Relaxed structures from a DFT study of Sc on Ga's site at the antiphase boundary on (110) in GaP (F-43m); after sliding sideways from the ideal structure

They can include metastable forms, forms that only their symmetry keeps from distorting, and reference structures, such as a clean host or a free molecule. Many lattices were held, and may come from another functional. Learned potentials proposed many of the starting structures, and made any amorphous part.

A periodic cell with the fault and a point defect at one site (107 Ga, 108 P and 1 Sc atoms), relaxed in r2SCAN:
216
Lattice="0 10.9329 0 -11.5961 0 0 0 0 34.8195" pbc="T T T"
P -11.594 4.307 0.937
P -7.729 4.307 0.939
P -3.863 4.307 0.939
P -11.594 9.773 0.939
P -7.728 9.773 0.939
P -3.864 9.773 0.939
Ga -9.661 2.942 0.956
Ga -5.796 2.943 0.956
Ga -1.931 2.942 0.956
Ga -9.661 8.409 0.957
Ga -5.796 8.408 0.957
Ga -1.931 8.409 0.956
Ga -11.594 0.21 2.859
Ga -7.729 0.209 2.859
Ga -3.864 0.209 2.859
P -9.662 1.575 2.898
P -5.796 1.575 2.899
P -1.931 1.574 2.898
Ga -11.595 5.676 2.855
Ga -7.729 5.675 2.86
Ga -3.864 5.675 2.86
P -9.662 7.041 2.899
P -5.796 7.04 2.899
P -1.931 7.041 2.898
Ga -9.662 2.958 4.832
Ga -5.797 2.958 4.834
Ga -1.932 2.958 4.832
P -7.73 4.317 4.78
P -3.864 4.317 4.78
P 0.001 4.316 4.772
Ga -9.663 8.426 4.832
Ga -5.797 8.424 4.833
Ga -1.932 8.426 4.832
P -7.729 9.784 4.778
P -3.865 9.784 4.778
P 0.001 9.784 4.778
P -9.663 1.503 6.748
P -5.799 1.506 6.75
P -1.934 1.503 6.748
P -9.664 6.974 6.748
P -5.799 6.971 6.75
P -1.933 6.974 6.748
Ga -7.73 0.087 6.788
Ga -3.867 0.087 6.788
Ga 0 0.087 6.79
Ga -7.732 5.556 6.79
Ga -3.865 5.556 6.79
Ga -0.001 5.557 6.778
Ga -7.736 4.011 8.633
Ga -3.864 4.01 8.633
Ga -0.002 4.007 8.612
Ga -7.73 9.476 8.632
Ga -3.869 9.476 8.632
Ga -0.002 9.477 8.636
P -9.666 2.592 8.67
P -5.8 2.599 8.67
P -1.933 2.591 8.67
P -9.664 8.06 8.673
P -5.8 8.056 8.675
P -1.935 8.06 8.673
Ga -9.665 1.144 10.592
Ga -1.936 1.144 10.592
Ga -5.801 1.154 10.588
P -7.735 5.242 10.647
P -3.866 5.242 10.646
P -0.002 5.246 10.615
Ga -9.664 6.606 10.588
Ga -5.8 6.595 10.587
Ga -1.937 6.606 10.588
P -7.727 10.724 10.638
P -3.875 10.724 10.638
P -0.003 10.719 10.645
P -9.666 2.522 12.533
P -5.801 2.527 12.533
P -1.936 2.522 12.532
Ga -0.003 3.895 12.533
P -9.653 8.013 12.508
P -5.801 7.974 12.52
P -1.95 8.013 12.508
Ga -7.715 9.357 12.549
Ga -3.888 9.358 12.549
Ga -7.735 3.891 12.574
Ga -3.868 3.891 12.574
Ga -0.003 9.36 12.566
P -0.004 5.352 14.38
Ga -9.643 1.122 14.459
Ga -1.961 1.122 14.458
Ga -5.802 1.16 14.478
P -7.738 5.26 14.497
P -3.865 5.26 14.497
Ga -5.801 6.62 14.479
Ga -9.647 6.663 14.453
Ga -1.956 6.663 14.453
P -7.715 10.7 14.481
P -3.889 10.701 14.482
P -0.003 10.719 14.494
P -9.558 2.427 16.426
P -2.045 2.426 16.426
P -5.801 2.522 16.426
Ga -7.715 3.89 16.426
Ga -3.887 3.89 16.426
Sc -0.004 3.894 16.426
P -9.664 7.994 16.426
P -5.801 7.983 16.426
P -1.938 7.994 16.426
Ga -7.73 9.356 16.426
Ga -3.872 9.355 16.426
Ga -0.003 9.359 16.426
Ga -9.641 1.122 18.393
Ga -1.96 1.122 18.393
Ga -5.801 1.16 18.375
P -7.736 5.26 18.355
P -3.864 5.26 18.355
Ga -5.8 6.62 18.373
Ga -9.645 6.663 18.399
Ga -1.955 6.663 18.399
P -7.714 10.7 18.371
P -3.887 10.7 18.37
P -0.002 10.719 18.358
P -0.002 5.352 18.472
P -9.664 2.522 20.32
P -5.799 2.527 20.319
P -1.934 2.522 20.32
Ga -7.733 3.892 20.278
Ga -3.865 3.892 20.279
Ga -0.001 3.895 20.319
P -9.65 8.013 20.344
P -5.799 7.974 20.332
P -1.948 8.013 20.344
Ga -7.712 9.357 20.304
Ga -3.886 9.358 20.304
Ga -0.001 9.36 20.285
P -7.733 5.243 22.206
P -3.863 5.243 22.206
P 0 5.246 22.237
P -7.724 10.725 22.214
P -3.872 10.725 22.214
P 0 10.719 22.206
Ga -9.662 1.144 22.26
Ga -1.934 1.144 22.26
Ga -5.798 1.155 22.265
Ga -9.662 6.606 22.264
Ga -5.798 6.596 22.266
Ga -1.934 6.606 22.264
P -9.663 2.592 24.182
P -5.797 2.601 24.183
P -1.931 2.592 24.182
Ga -7.734 4.012 24.22
Ga -3.861 4.012 24.22
Ga 0.001 4.008 24.24
P -9.662 8.061 24.179
P -5.797 8.057 24.178
P -1.932 8.061 24.179
Ga -7.728 9.477 24.22
Ga -3.867 9.477 24.22
Ga 0.001 9.479 24.215
Ga -7.729 0.088 26.065
Ga -3.866 0.088 26.065
Ga 0.001 0.087 26.063
P -9.662 1.504 26.104
P -5.797 1.507 26.103
P -1.932 1.504 26.104
Ga -7.731 5.557 26.063
Ga -3.863 5.557 26.063
Ga 0.001 5.558 26.074
P -9.663 6.975 26.104
P -5.797 6.972 26.103
P -1.932 6.975 26.104
Ga -9.662 2.958 28.02
Ga -5.797 2.959 28.019
Ga -1.931 2.958 28.02
Ga -9.662 8.426 28.021
Ga -5.797 8.424 28.02
Ga -1.931 8.426 28.021
P -11.595 4.317 28.08
P -7.73 4.317 28.073
P -3.864 4.317 28.073
P -11.595 9.784 28.074
P -7.729 9.784 28.075
P -3.865 9.784 28.075
Ga -11.594 0.21 29.993
Ga -7.728 0.21 29.994
Ga -3.864 0.209 29.994
P -9.661 1.575 29.955
P -5.796 1.576 29.954
P -1.931 1.575 29.954
Ga -11.594 5.676 29.997
Ga -7.729 5.675 29.993
Ga -3.863 5.675 29.993
P -9.661 7.041 29.954
P -5.796 7.04 29.954
P -1.931 7.041 29.954
Ga -9.661 2.942 31.897
Ga -5.795 2.943 31.897
Ga -1.93 2.942 31.897
P -11.594 4.307 31.916
P -7.728 4.307 31.914
P -3.863 4.307 31.914
Ga -9.661 8.409 31.896
Ga -5.795 8.408 31.896
Ga -1.93 8.409 31.896
P -11.594 9.774 31.913
P -7.728 9.773 31.914
P -3.863 9.773 31.914
Ga -11.593 0.209 33.836
Ga -7.728 0.209 33.836
Ga -3.863 0.209 33.836
P -9.66 1.575 33.836
P -5.795 1.576 33.836
P -1.93 1.575 33.836
Ga -11.593 5.676 33.836
Ga -7.728 5.676 33.836
Ga -3.862 5.676 33.836
P -9.661 7.043 33.836
P -5.795 7.042 33.836
P -1.93 7.042 33.836
